Relaxed structures from a DFT study of these cases:
- MoO2Br2 adsorbed on a full inhibitor layer of acetic acid (bound by AcOH + OH* → C2H3O2* + H2O; 3.4 per nm²) on amorphous SiO2 with 4.1 OH per nm²
- the reaction O-H* + MoO2Br2 → O-MoO2Br* + HBr at a full inhibitor layer of acetic acid (bound by AcOH + OH* → C2H3O2* + H2O; 3.4 per nm²) on amorphous SiO2 with 4.1 OH per nm²
- the reaction [C2H3O2]* + MoO2Br2 → Br* + [C2H3O2]MoO2Br at a full inhibitor layer of acetic acid (bound by AcOH + OH* → C2H3O2* + H2O; 3.4 per nm²) on amorphous SiO2 with 4.1 OH per nm²
- MoO2Br2 adsorbed on a full inhibitor layer of acetic acid (bound by AcOH + OH* → C2H3O2* + H2O; 3.4 per nm²), less one molecule per cell, on amorphous SiO2 with 4.1 OH per nm²
- the reaction O-H* + MoO2Br2 → O-MoO2Br* + HBr at a full inhibitor layer of acetic acid (bound by AcOH + OH* → C2H3O2* + H2O; 3.4 per nm²), less one molecule per cell, on amorphous SiO2 with 4.1 OH per nm²
- the reaction [C2H3O2]* + MoO2Br2 → Br* + [C2H3O2]MoO2Br at a full inhibitor layer of acetic acid (bound by AcOH + OH* → C2H3O2* + H2O; 3.4 per nm²), less one molecule per cell, on amorphous SiO2 with 4.1 OH per nm²

They can include metastable forms and reference structures, such as a clean host or a free molecule. Learned potentials proposed many of the starting structures, and made any amorphous part.

A slab (Br2C10H22MoO67Si29), relaxed in r2SCAN+rVV10 with the first 34 atoms held:
131
Lattice="12.0481 0 0 -0.1842 12.0409 0 0 0 27.5" pbc="T T F"
H 6.495 8.504 6
H 1.397 2.37 6.221
H 5.891 4.253 6.189
H 11.44 11.547 6.235
O 0.269 11.591 6.618
O 0.771 2.226 6.933
O 8.161 3.645 7.092
H 10.633 4.226 7.212
Si 6.606 3.958 7.436
Si 6.571 8.685 7.449
Si 0.771 0.764 7.654
O 7.192 10.182 7.743
H 2.94 4.14 7.884
Si 9.444 3.98 8.027
O 5.941 2.668 8.148
O 7.549 7.546 8.092
O 5.076 8.57 8.086
O 2.237 0.405 8.21
O 6.488 5.182 8.481
O 9.145 0.083 8.704
O 11.695 0.874 8.784
O 9.067 5.368 8.81
O 3.884 10.753 8.875
O 9.703 2.679 8.951
Si 7.654 6.183 8.968
Si 7.948 10.878 9
Si 3.326 0.06 9.347
Si 10.2 1.178 9.301
Si 4.285 9.267 9.312
O 8.806 9.659 9.647
O 2.968 8.441 9.835
O 6.863 11.426 10.101
O 5.329 9.28 10.562
O 2.308 11.819 10.685
Si 3.002 4.296 9.329
O 2.997 5.89 9.477
O 4.473 1.163 9.659
Si 5.352 2.519 9.655
O 4.374 3.748 9.989
O 1.794 3.572 10.131
O 7.304 6.457 10.519
Si 2.84 7.025 10.586
O 6.545 2.643 10.757
O 10.338 1.106 10.908
Si 9.199 9.476 11.216
O 1.409 6.79 11.31
O 10.684 9.998 11.487
O 11.746 3.284 11.574
O 4.132 7.039 11.587
Si 1.32 3.312 11.664
O 9.003 7.964 11.739
Si 7.106 11.483 11.711
O 9.05 3.178 11.766
Si 10.466 2.372 11.925
Si 4.968 8.406 11.924
Si 7.603 2.462 11.96
Si 7.661 7.083 11.956
Si 2 0.291 12.134
O 7.907 0.881 12.073
O 8.188 10.371 12.092
O 1.971 1.922 12.212
O 0.309 11.818 12.301
O 6.403 7.953 12.527
O 1.764 4.575 12.605
O 5.877 11.262 12.744
Si 1.224 6.105 12.785
Si 11.42 10.618 12.786
O 4.002 9.248 12.902
O 7.963 5.924 13.035
O 2.768 11.606 13.222
O 10.737 1.832 13.421
O 7.05 2.866 13.437
O 11.758 6.071 13.393
O 0.229 9.375 13.356
O 1.959 7.229 13.714
O 10.335 11.257 13.842
Si 3.351 10.293 13.965
H 5.722 4.827 14.101
Si 10.229 0.704 14.442
Si 1.151 8.496 14.359
Si 5.889 11.374 14.383
Si 8.57 5.719 14.511
H 4.902 6.345 14.47
O 9.185 4.243 14.637
O 6.127 0.876 14.802
O 8.698 1.084 14.798
Si 7.325 1.944 14.754
O 9.712 6.829 14.841
C 5.238 5.393 14.896
Si 11.296 6.522 14.896
O 2.269 9.52 14.896
O 7.164 10.477 14.928
O 4.531 10.752 14.958
O 0.954 0.222 15.227
H 4.365 4.867 15.277
O 0.083 7.828 15.394
O 1.553 4.897 15.474
H 9.367 3.927 15.555
O 7.442 6.02 15.676
H 9.447 9.596 15.721
O 10.946 0.766 15.934
O 11.475 5.327 16.025
C 6.188 5.706 15.998
C 0.177 0.354 16.138
O 7.162 2.852 16.104
C 0.602 4.664 16.181
C 7.603 10.537 16.218
H 8.248 8.532 16.422
C 8.673 9.536 16.488
O 7.148 11.321 17.012
O 9.12 3.252 17.112
C 7.967 2.893 17.201
H 11.68 3.089 17.215
O 5.897 5.764 17.181
Br 3.353 7.457 17.199
H 1.441 3.053 17.27
C 0.549 3.674 17.289
H 9.086 9.692 17.48
C 0.464 0.071 17.575
O 3.871 3.989 17.609
H 1.339 11.916 17.711
H 11.748 11.237 17.878
H 0.135 0.901 18.2
H 0.508 4.216 18.238
H 7.145 1.381 18.378
C 7.278 2.466 18.44
H 6.283 2.908 18.482
Mo 3.917 5.441 18.46
H 7.865 2.725 19.316
O 2.518 5.394 19.393
Br 5.575 5.429 20.232

A slab (Br2C10H22MoO67Si29), relaxed in r2SCAN+rVV10 with the first 34 atoms held:
131
Lattice="12.0481 0 0 -0.1842 12.0409 0 0 0 27.5" pbc="T T F"
H 6.495 8.504 6
H 1.397 2.37 6.221
H 5.891 4.253 6.189
H 11.44 11.547 6.235
O 0.269 11.591 6.618
O 0.771 2.226 6.933
O 8.161 3.645 7.092
H 10.633 4.226 7.212
Si 6.606 3.958 7.436
Si 6.571 8.685 7.449
Si 0.771 0.764 7.654
O 7.192 10.182 7.743
H 2.94 4.14 7.884
Si 9.444 3.98 8.027
O 5.941 2.668 8.148
O 7.549 7.546 8.092
O 5.076 8.57 8.086
O 2.237 0.405 8.21
O 6.488 5.182 8.481
O 9.145 0.083 8.704
O 11.695 0.874 8.784
O 9.067 5.368 8.81
O 3.884 10.753 8.875
O 9.703 2.679 8.951
Si 7.654 6.183 8.968
Si 7.948 10.878 9
Si 3.326 0.06 9.347
Si 10.2 1.178 9.301
Si 4.285 9.267 9.312
O 8.806 9.659 9.647
O 2.968 8.441 9.835
O 6.863 11.426 10.101
O 5.329 9.28 10.562
O 2.308 11.819 10.685
Si 3.004 4.299 9.332
O 3.006 5.895 9.473
O 4.474 1.163 9.659
Si 5.355 2.519 9.657
O 4.375 3.748 9.989
O 1.797 3.594 10.155
O 7.292 6.472 10.509
Si 2.848 7.025 10.586
O 6.542 2.648 10.767
O 10.339 1.103 10.908
Si 9.207 9.478 11.212
O 1.419 6.779 11.317
O 10.696 9.99 11.474
O 11.746 3.279 11.586
O 4.139 7.038 11.586
Si 1.319 3.312 11.683
O 9.012 7.965 11.73
Si 7.107 11.478 11.713
O 9.05 3.169 11.772
Si 10.467 2.363 11.933
Si 7.668 7.089 11.942
Si 4.974 8.407 11.926
Si 7.601 2.459 11.972
Si 2.003 0.287 12.137
O 7.902 0.877 12.072
O 8.198 10.373 12.09
O 1.976 1.92 12.218
O 0.313 11.81 12.294
O 6.413 7.954 12.526
O 1.75 4.568 12.648
Si 1.216 6.105 12.791
Si 11.434 10.602 12.775
O 5.883 11.247 12.751
O 4.004 9.237 12.91
O 7.984 5.901 12.981
O 2.772 11.596 13.218
O 0.247 9.358 13.336
O 10.744 1.813 13.424
O 11.751 6.071 13.402
O 7.058 2.855 13.455
H 5.696 5.23 13.67
O 1.954 7.21 13.738
O 10.348 11.23 13.834
Si 3.349 10.285 13.971
Si 10.242 0.674 14.438
Si 1.146 8.487 14.369
Si 5.89 11.363 14.391
Si 8.566 5.678 14.462
H 4.689 6.444 14.483
O 9.214 4.218 14.575
C 5.179 5.47 14.594
O 6.132 0.866 14.807
O 8.708 1.046 14.784
Si 7.343 1.92 14.764
H 4.394 4.743 14.805
O 9.673 6.812 14.833
Si 11.265 6.527 14.897
O 2.264 9.515 14.901
O 7.155 10.459 14.942
O 4.527 10.749 14.962
O 0.974 0.283 15.172
O 0.051 7.837 15.389
H 9.413 3.896 15.49
O 7.368 5.899 15.58
H 9.412 9.523 15.731
O 1.58 5.027 15.818
C 6.092 5.572 15.764
O 10.962 0.728 15.929
O 11.419 5.322 16.01
C 0.22 0.394 16.106
O 7.213 2.809 16.129
C 7.609 10.538 16.23
C 0.532 4.693 16.32
H 8.188 8.518 16.473
C 8.649 9.508 16.509
H 11.572 2.938 16.904
O 5.72 5.438 16.918
O 9.211 3.243 17.032
O 7.19 11.356 17.006
Br 3.949 2.948 17.211
C 8.053 2.916 17.186
C 0.304 3.592 17.291
Br 3.533 7.496 17.29
C 0.579 0.156 17.534
H 1.228 3.056 17.478
H 9.082 9.674 17.491
H 1.628 0.396 17.692
H 0.26 11.131 17.738
H 11.984 0.714 18.21
H 11.968 4.014 18.22
Mo 3.783 5.212 18.177
H 6.905 1.676 18.448
C 7.409 2.643 18.492
H 6.642 3.4 18.671
O 2.247 5.085 18.852
H 8.149 2.667 19.285
O 4.802 5.242 19.506

A slab (C10H22O65Si29), relaxed in r2SCAN+rVV10 with the first 34 atoms held:
126
Lattice="12.0481 0 0 -0.1842 12.0409 0 0 0 27.5" pbc="T T F"
H 6.495 8.504 6
H 1.397 2.37 6.221
H 5.891 4.253 6.189
H 11.44 11.547 6.235
O 0.269 11.591 6.618
O 0.771 2.226 6.933
O 8.161 3.645 7.092
H 10.633 4.226 7.212
Si 6.606 3.958 7.436
Si 6.571 8.685 7.449
Si 0.771 0.764 7.654
O 7.192 10.182 7.743
H 2.94 4.14 7.884
Si 9.444 3.98 8.027
O 5.941 2.668 8.148
O 7.549 7.546 8.092
O 5.076 8.57 8.086
O 2.237 0.405 8.21
O 6.488 5.182 8.481
O 9.145 0.083 8.704
O 11.695 0.874 8.784
O 9.067 5.368 8.81
O 3.884 10.753 8.875
O 9.703 2.679 8.951
Si 7.654 6.183 8.968
Si 7.948 10.878 9
Si 3.326 0.06 9.347
Si 10.2 1.178 9.301
Si 4.285 9.267 9.312
O 8.806 9.659 9.647
O 2.968 8.441 9.835
O 6.863 11.426 10.101
O 5.329 9.28 10.562
O 2.308 11.819 10.685
Si 3.003 4.295 9.329
O 2.996 5.889 9.476
O 4.472 1.164 9.66
Si 5.353 2.52 9.656
O 4.374 3.749 9.989
O 1.796 3.569 10.133
O 7.306 6.457 10.519
Si 2.842 7.025 10.584
O 6.542 2.644 10.762
O 10.338 1.104 10.908
Si 9.199 9.473 11.215
O 1.41 6.788 11.308
O 10.687 9.989 11.486
O 11.746 3.28 11.574
O 4.133 7.038 11.584
Si 1.319 3.308 11.664
O 9.004 7.962 11.738
Si 7.108 11.484 11.711
O 9.049 3.177 11.766
Si 10.465 2.371 11.924
Si 4.971 8.404 11.922
Si 7.602 2.463 11.965
Si 7.664 7.078 11.959
Si 1.999 0.287 12.134
O 7.907 0.881 12.072
O 8.193 10.374 12.091
O 1.971 1.918 12.215
O 0.306 11.815 12.296
O 6.407 7.958 12.523
O 1.759 4.571 12.608
O 5.879 11.262 12.746
Si 1.22 6.102 12.781
Si 11.423 10.612 12.781
O 4.005 9.243 12.905
O 7.965 5.923 13.037
O 2.758 11.593 13.225
O 10.738 1.828 13.42
O 7.055 2.862 13.446
O 11.753 6.071 13.388
O 0.239 9.375 13.356
O 1.958 7.221 13.714
O 10.343 11.249 13.842
Si 3.351 10.284 13.968
H 5.602 4.809 14.085
H 5.108 6.474 14.324
Si 10.231 0.696 14.436
Si 1.153 8.488 14.357
Si 5.888 11.376 14.384
Si 8.542 5.718 14.529
O 9.187 4.245 14.615
O 6.129 0.876 14.808
O 8.701 1.067 14.792
Si 7.335 1.937 14.76
C 5.199 5.506 14.822
Si 11.282 6.519 14.887
O 9.701 6.824 14.853
O 2.278 9.501 14.906
O 7.159 10.477 14.934
O 4.528 10.756 14.958
O 0.976 0.278 15.22
H 4.22 5.179 15.162
O 0.083 7.818 15.392
H 9.398 3.909 15.515
O 1.568 4.916 15.484
O 7.416 5.995 15.678
H 9.439 9.587 15.712
O 10.952 0.756 15.929
O 11.478 5.319 16.016
C 6.126 5.641 15.985
C 0.189 0.376 16.128
O 7.165 2.828 16.123
C 0.61 4.673 16.176
C 7.605 10.541 16.222
H 8.241 8.531 16.425
C 8.672 9.534 16.486
O 7.161 11.33 17.017
O 9.163 3.195 17.072
O 5.823 5.514 17.138
C 7.979 2.965 17.196
H 11.718 3.045 17.157
H 1.469 3.081 17.283
C 0.556 3.67 17.276
H 9.095 9.692 17.474
C 0.481 0.07 17.56
H 1.555 0.047 17.723
H -0.116 11.123 17.782
H -0.01 0.782 18.221
H 0.442 4.194 18.228
H 6.806 1.84 18.532
C 7.252 2.836 18.483
H 6.441 3.567 18.492
H 7.928 2.998 19.316

A slab (C10H22O65Si29), relaxed in r2SCAN+rVV10 with the first 34 atoms held:
126
Lattice="12.0481 0 0 -0.1842 12.0409 0 0 0 27.5" pbc="T T F"
H 6.495 8.504 6
H 1.397 2.37 6.221
H 5.891 4.253 6.189
H 11.44 11.547 6.235
O 0.269 11.591 6.618
O 0.771 2.226 6.933
O 8.161 3.645 7.092
H 10.633 4.226 7.212
Si 6.606 3.958 7.436
Si 6.571 8.685 7.449
Si 0.771 0.764 7.654
O 7.192 10.182 7.743
H 2.94 4.14 7.884
Si 9.444 3.98 8.027
O 5.941 2.668 8.148
O 7.549 7.546 8.092
O 5.076 8.57 8.086
O 2.237 0.405 8.21
O 6.488 5.182 8.481
O 9.145 0.083 8.704
O 11.695 0.874 8.784
O 9.067 5.368 8.81
O 3.884 10.753 8.875
O 9.703 2.679 8.951
Si 7.654 6.183 8.968
Si 7.948 10.878 9
Si 3.326 0.06 9.347
Si 10.2 1.178 9.301
Si 4.285 9.267 9.312
O 8.806 9.659 9.647
O 2.968 8.441 9.835
O 6.863 11.426 10.101
O 5.329 9.28 10.562
O 2.308 11.819 10.685
Si 2.999 4.298 9.33
O 2.986 5.893 9.467
O 4.471 1.165 9.66
Si 5.353 2.522 9.66
O 4.372 3.75 9.985
O 1.793 3.584 10.147
O 7.312 6.454 10.519
Si 2.845 7.022 10.583
O 6.531 2.64 10.781
O 10.329 1.101 10.911
Si 9.216 9.486 11.208
O 1.415 6.786 11.318
O 10.701 10.014 11.48
O 11.741 3.266 11.581
O 4.144 7.026 11.569
Si 1.315 3.312 11.675
O 9.022 7.975 11.713
Si 7.112 11.477 11.709
O 9.036 3.179 11.777
Si 10.45 2.37 11.925
Si 7.684 7.09 11.947
Si 4.978 8.389 11.915
Si 7.589 2.462 11.99
Si 2.012 0.293 12.138
O 7.894 0.877 12.088
O 8.214 10.385 12.089
O 1.982 1.924 12.218
O 0.32 11.827 12.321
O 6.421 7.961 12.516
O 1.728 4.57 12.635
O 5.884 11.215 12.734
Si 1.212 6.109 12.793
Si 11.422 10.628 12.788
O 3.99 9.223 12.886
O 8.052 5.967 13.035
O 2.78 11.598 13.224
O 10.692 1.853 13.437
O 11.744 6.094 13.41
O 0.219 9.381 13.372
O 7.075 2.84 13.483
O 1.952 7.229 13.724
O 10.344 11.272 13.848
Si 3.356 10.271 13.949
Si 1.149 8.499 14.363
Si 5.904 11.312 14.37
Si 10.211 0.71 14.454
Si 8.401 6.016 14.608
O 5.601 5.478 14.651
O 6.115 0.812 14.791
Si 7.296 1.9 14.791
O 8.687 1.065 14.854
Si 11.267 6.566 14.901
O 9.711 6.956 14.858
O 2.274 9.516 14.9
O 7.202 10.445 14.91
O 4.545 10.691 14.948
O 8.762 4.537 15.116
O 1 0.379 15.216
C 5.912 6.422 15.33
H 4.594 3.202 15.369
O 0.104 7.835 15.422
O 7.217 6.799 15.466
O 1.53 4.937 15.588
H 9.519 9.853 15.782
O 10.959 0.769 15.935
H 3.958 6.985 15.917
H 5.133 8.336 15.86
H 8.446 4.253 15.982
O 11.416 5.353 16.021
C 0.204 0.405 16.12
C 4.984 7.284 16.112
O 7.175 2.743 16.184
C 0.532 4.694 16.221
C 7.53 10.489 16.238
C 4.783 3.071 16.437
H 8.496 8.641 16.519
C 8.757 9.701 16.545
H 4.651 2.013 16.67
C 6.177 3.497 16.747
H 4.084 3.691 16.99
O 6.859 11.094 17.032
H 11.576 3.055 17.127
H 5.218 7.169 17.173
H 1.312 3.059 17.331
C 0.413 3.668 17.299
O 6.5 4.418 17.446
C 0.491 0.02 17.534
H 9.118 9.963 17.536
H -0.119 11.068 17.704
H 1.38 12.016 17.698
H 0.007 0.7 18.233
H 0.272 4.173 18.257

A slab (Br2C10H22MoO67Si29), relaxed in r2SCAN+rVV10 with the first 34 atoms held:
131
Lattice="12.0481 0 0 -0.1842 12.0409 0 0 0 27.5" pbc="T T F"
H 6.495 8.504 6
H 1.397 2.37 6.221
H 5.891 4.253 6.189
H 11.44 11.547 6.235
O 0.269 11.591 6.618
O 0.771 2.226 6.933
O 8.161 3.645 7.092
H 10.633 4.226 7.212
Si 6.606 3.958 7.436
Si 6.571 8.685 7.449
Si 0.771 0.764 7.654
O 7.192 10.182 7.743
H 2.94 4.14 7.884
Si 9.444 3.98 8.027
O 5.941 2.668 8.148
O 7.549 7.546 8.092
O 5.076 8.57 8.086
O 2.237 0.405 8.21
O 6.488 5.182 8.481
O 9.145 0.083 8.704
O 11.695 0.874 8.784
O 9.067 5.368 8.81
O 3.884 10.753 8.875
O 9.703 2.679 8.951
Si 7.654 6.183 8.968
Si 7.948 10.878 9
Si 3.326 0.06 9.347
Si 10.2 1.178 9.301
Si 4.285 9.267 9.312
O 8.806 9.659 9.647
O 2.968 8.441 9.835
O 6.863 11.426 10.101
O 5.329 9.28 10.562
O 2.308 11.819 10.685
Si 3.001 4.305 9.328
O 3.005 5.9 9.452
O 4.472 1.164 9.66
Si 5.348 2.522 9.656
O 4.37 3.75 9.986
O 1.792 3.602 10.149
O 7.336 6.434 10.533
Si 2.848 7.02 10.578
O 6.529 2.644 10.777
O 10.318 1.096 10.912
Si 9.224 9.485 11.208
O 1.413 6.766 11.293
O 10.706 10.026 11.473
O 11.747 3.251 11.575
O 4.148 7.023 11.563
O 9.04 3.181 11.749
Si 1.32 3.32 11.677
O 9.028 7.975 11.72
Si 7.114 11.469 11.706
Si 10.452 2.367 11.921
Si 4.975 8.389 11.914
Si 7.597 2.469 11.971
Si 7.686 7.09 11.961
Si 2.013 0.302 12.137
O 7.864 0.88 12.113
O 8.232 10.397 12.085
O 2.004 1.936 12.212
O 0.312 11.86 12.315
O 6.431 7.988 12.494
O 1.718 4.578 12.642
O 5.883 11.169 12.713
Si 1.198 6.122 12.783
Si 11.415 10.657 12.782
O 3.981 9.221 12.879
O 8.021 6 13.104
O 2.779 11.602 13.221
O 10.658 1.879 13.446
O 11.723 6.117 13.384
O 0.219 9.422 13.369
O 7.113 2.88 13.477
O 1.939 7.263 13.683
O 10.328 11.304 13.831
Si 3.35 10.269 13.944
Si 5.91 11.276 14.347
Si 1.138 8.517 14.35
Si 10.217 0.729 14.477
H 4.714 3.403 14.649
O 5.426 6.023 14.576
O 6.109 0.798 14.704
Si 7.287 1.871 14.735
Si 8.3 6.179 14.689
O 8.688 1.1 14.9
Si 11.264 6.571 14.89
O 9.708 6.963 14.889
O 2.269 9.525 14.898
O 7.228 10.452 14.896
O 4.549 10.685 14.937
O 1.026 0.468 15.215
C 5.842 6.859 15.339
O 7.172 7.156 15.417
O 0.094 7.846 15.394
O 8.386 4.781 15.467
O 1.594 5.09 15.549
C 4.634 3.351 15.739
H 9.51 9.825 15.775
O 10.974 0.764 15.939
H 4.311 2.34 15.996
O 11.461 5.347 15.987
C 0.236 0.473 16.127
O 6.97 2.741 16.124
H 3.92 4.103 16.06
H 3.969 7.427 16.15
H 5.214 8.709 16.215
C 7.54 10.534 16.234
C 5.962 3.616 16.322
C 0.648 4.857 16.265
C 5.024 7.64 16.307
C 8.79 9.809 16.591
H 8.535 8.763 16.774
O 6.254 4.577 17.02
O 6.826 11.136 16.993
O 9.765 3.181 17.227
H 5.316 7.346 17.318
H 11.988 3.248 17.442
Mo 8.519 4.302 17.352
C 0.541 0.146 17.55
C 0.683 4.042 17.509
H 9.204 10.229 17.504
H 1.613 0.18 17.722
H 1.681 3.643 17.665
H 0 11.171 17.746
O 9.156 5.741 17.986
H 0.003 0.81 18.224
H 0.391 4.671 18.352
H 10.469 6.84 18.503
Br 11.557 7.706 18.903
Br 7.507 3.33 19.391

A slab (BrC10H21MoO67Si29), relaxed in r2SCAN+rVV10 with the first 34 atoms held:
129
Lattice="12.0481 0 0 -0.1842 12.0409 0 0 0 27.5" pbc="T T F"
H 6.495 8.504 6
H 1.397 2.37 6.221
H 5.891 4.253 6.189
H 11.44 11.547 6.235
O 0.269 11.591 6.618
O 0.771 2.226 6.933
O 8.161 3.645 7.092
H 10.633 4.226 7.212
Si 6.606 3.958 7.436
Si 6.571 8.685 7.449
Si 0.771 0.764 7.654
O 7.192 10.182 7.743
H 2.94 4.14 7.884
Si 9.444 3.98 8.027
O 5.941 2.668 8.148
O 7.549 7.546 8.092
O 5.076 8.57 8.086
O 2.237 0.405 8.21
O 6.488 5.182 8.481
O 9.145 0.083 8.704
O 11.695 0.874 8.784
O 9.067 5.368 8.81
O 3.884 10.753 8.875
O 9.703 2.679 8.951
Si 7.654 6.183 8.968
Si 7.948 10.878 9
Si 3.326 0.06 9.347
Si 10.2 1.178 9.301
Si 4.285 9.267 9.312
O 8.806 9.659 9.647
O 2.968 8.441 9.835
O 6.863 11.426 10.101
O 5.329 9.28 10.562
O 2.308 11.819 10.685
Si 3.002 4.304 9.327
O 3.009 5.899 9.45
O 4.472 1.163 9.66
Si 5.349 2.521 9.656
O 4.369 3.748 9.987
O 1.791 3.603 10.148
O 7.334 6.434 10.532
Si 2.852 7.019 10.575
O 6.527 2.641 10.779
O 10.32 1.096 10.912
Si 9.222 9.482 11.208
O 1.417 6.768 11.291
O 10.704 10.023 11.476
O 11.745 3.254 11.574
O 4.15 7.022 11.562
O 9.038 3.182 11.747
Si 1.318 3.32 11.675
O 9.028 7.972 11.72
Si 7.113 11.468 11.706
Si 10.45 2.37 11.919
Si 4.976 8.388 11.914
Si 7.596 2.467 11.973
Si 7.685 7.088 11.962
Si 2.012 0.301 12.137
O 7.868 0.878 12.113
O 8.228 10.393 12.086
O 1.999 1.934 12.21
O 0.313 11.851 12.319
O 6.432 7.989 12.494
O 1.717 4.578 12.64
O 5.879 11.174 12.712
Si 1.202 6.122 12.778
Si 11.411 10.652 12.785
O 3.979 9.218 12.879
O 8.018 5.998 13.104
O 2.777 11.599 13.222
O 10.654 1.882 13.444
O 11.725 6.125 13.374
O 0.204 9.414 13.384
O 7.113 2.874 13.479
O 1.939 7.262 13.684
O 10.328 11.305 13.834
Si 3.349 10.266 13.943
Si 5.908 11.277 14.345
Si 1.136 8.512 14.355
Si 10.217 0.733 14.476
O 5.415 6.053 14.581
O 6.112 0.795 14.713
Si 7.289 1.872 14.743
H 4.726 3.434 14.654
Si 8.307 6.172 14.689
O 8.689 1.096 14.905
Si 11.264 6.566 14.882
O 9.712 6.968 14.876
O 2.264 9.526 14.898
O 7.227 10.446 14.885
O 4.547 10.682 14.936
O 1.046 0.596 15.187
C 5.85 6.874 15.349
O 7.183 7.153 15.421
O 0.102 7.832 15.409
O 8.402 4.777 15.462
O 1.601 5.07 15.547
C 4.646 3.373 15.743
H 9.49 9.767 15.728
O 10.987 0.771 15.933
H 4.317 2.363 15.992
O 11.463 5.333 15.964
C 0.264 0.559 16.105
O 6.973 2.741 16.129
H 3.935 4.127 16.07
H 3.991 7.483 16.163
C 7.54 10.515 16.221
C 5.977 3.627 16.327
C 0.647 4.842 16.253
C 5.05 7.656 16.333
H 5.278 8.719 16.276
C 8.798 9.797 16.567
H 8.54 8.765 16.816
O 6.277 4.588 17.022
O 6.825 11.101 16.991
O 9.777 3.16 17.234
H 5.325 7.319 17.335
H 11.986 3.226 17.414
Mo 8.55 4.308 17.359
H 9.243 10.262 17.444
C 0.605 0.26 17.527
C 0.664 4.035 17.502
H 1.674 0.362 17.687
H 1.665 3.658 17.692
H 0.13 11.267 17.733
O 9.225 5.722 17.974
H 0.034 0.893 18.204
H 0.321 4.653 18.334
Br 7.524 3.375 19.418

A slab (Br2C10H22MoO67Si29), relaxed in r2SCAN+rVV10 with the first 34 atoms held:
131
Lattice="12.0481 0 0 -0.1842 12.0409 0 0 0 27.5" pbc="T T F"
H 6.495 8.504 6
H 1.397 2.37 6.221
H 5.891 4.253 6.189
H 11.44 11.547 6.235
O 0.269 11.591 6.618
O 0.771 2.226 6.933
O 8.161 3.645 7.092
H 10.633 4.226 7.212
Si 6.606 3.958 7.436
Si 6.571 8.685 7.449
Si 0.771 0.764 7.654
O 7.192 10.182 7.743
H 2.94 4.14 7.884
Si 9.444 3.98 8.027
O 5.941 2.668 8.148
O 7.549 7.546 8.092
O 5.076 8.57 8.086
O 2.237 0.405 8.21
O 6.488 5.182 8.481
O 9.145 0.083 8.704
O 11.695 0.874 8.784
O 9.067 5.368 8.81
O 3.884 10.753 8.875
O 9.703 2.679 8.951
Si 7.654 6.183 8.968
Si 7.948 10.878 9
Si 3.326 0.06 9.347
Si 10.2 1.178 9.301
Si 4.285 9.267 9.312
O 8.806 9.659 9.647
O 2.968 8.441 9.835
O 6.863 11.426 10.101
O 5.329 9.28 10.562
O 2.308 11.819 10.685
Si 2.997 4.305 9.331
O 3.019 5.899 9.48
O 4.472 1.161 9.658
Si 5.35 2.519 9.659
O 4.358 3.739 9.988
O 1.772 3.626 10.151
O 7.31 6.463 10.519
Si 2.851 7.031 10.588
O 6.513 2.65 10.792
O 10.312 1.07 10.9
Si 9.205 9.482 11.214
O 1.406 6.803 11.293
O 10.692 10.009 11.463
O 11.716 3.24 11.565
O 4.125 7.054 11.606
O 9.029 3.187 11.722
Si 1.282 3.323 11.669
O 9.012 7.97 11.741
Si 7.109 11.483 11.718
Si 10.421 2.333 11.912
Si 4.972 8.422 11.932
Si 7.592 2.463 11.982
Si 7.673 7.083 11.959
Si 1.989 0.318 12.117
O 7.894 0.884 12.077
O 8.202 10.378 12.093
O 1.988 1.952 12.206
O 0.285 11.891 12.265
O 6.407 7.952 12.525
O 1.666 4.586 12.651
Si 11.435 10.652 12.745
Si 1.148 6.132 12.751
O 5.895 11.242 12.765
O 3.993 9.275 12.894
O 7.982 5.913 13.025
O 0.325 9.43 13.248
O 11.663 6.138 13.316
O 2.691 11.625 13.256
O 10.583 1.858 13.42
O 7.114 2.86 13.486
H 5.329 6.083 13.782
O 1.886 7.189 13.755
O 10.404 11.281 13.828
Si 3.337 10.311 13.963
H 9.86 3.813 14.258
H 5.504 4.412 14.275
Si 1.124 8.532 14.33
Si 5.912 11.349 14.412
Si 8.521 5.658 14.526
Si 10.368 0.678 14.589
C 5.181 5.396 14.616
O 6.241 0.847 14.817
Si 7.425 1.933 14.807
O 9.138 4.183 14.777
O 8.814 1.132 14.886
H 4.131 5.381 14.893
Si 11.264 6.566 14.852
O 9.666 6.759 14.891
O 2.271 9.51 14.896
O 4.489 10.829 14.944
O 7.079 10.342 14.993
O 11.995 1.077 15.156
O -0.027 7.935 15.314
O 7.35 5.847 15.632
H 2.33 1.445 15.77
O 11.807 5.357 15.807
C 5.989 5.833 15.791
O 7.08 2.873 16.14
C 0.264 1.773 16.182
H 8.632 8.729 16.159
C 7.124 10.23 16.373
C 1.695 1.897 16.527
H 1.921 2.953 16.686
H 7.089 8.183 16.834
C 7.819 8.999 16.829
Br 10.094 11.518 16.833
O 11.415 2.339 16.864
O 5.542 6.166 16.852
O 6.583 11.046 17.07
C -0.023 5.364 17.174
C 7.745 2.871 17.293
O 8.82 2.3 17.375
H 1.843 1.399 17.491
O 0.94 4.811 17.611
H 9.987 5.679 17.711
H 10.982 7.137 17.722
H 8.177 9.144 17.845
C 10.973 6.07 17.967
H 6.818 4.605 18.09
C 7.074 3.59 18.401
H 6.132 3.083 18.623
Mo 10.572 1.704 18.669
H 11.161 5.934 19.027
O 12.015 1.032 19.208
H 7.709 3.596 19.281
O 10.52 3.241 19.353
Br 8.939 0.505 20.021
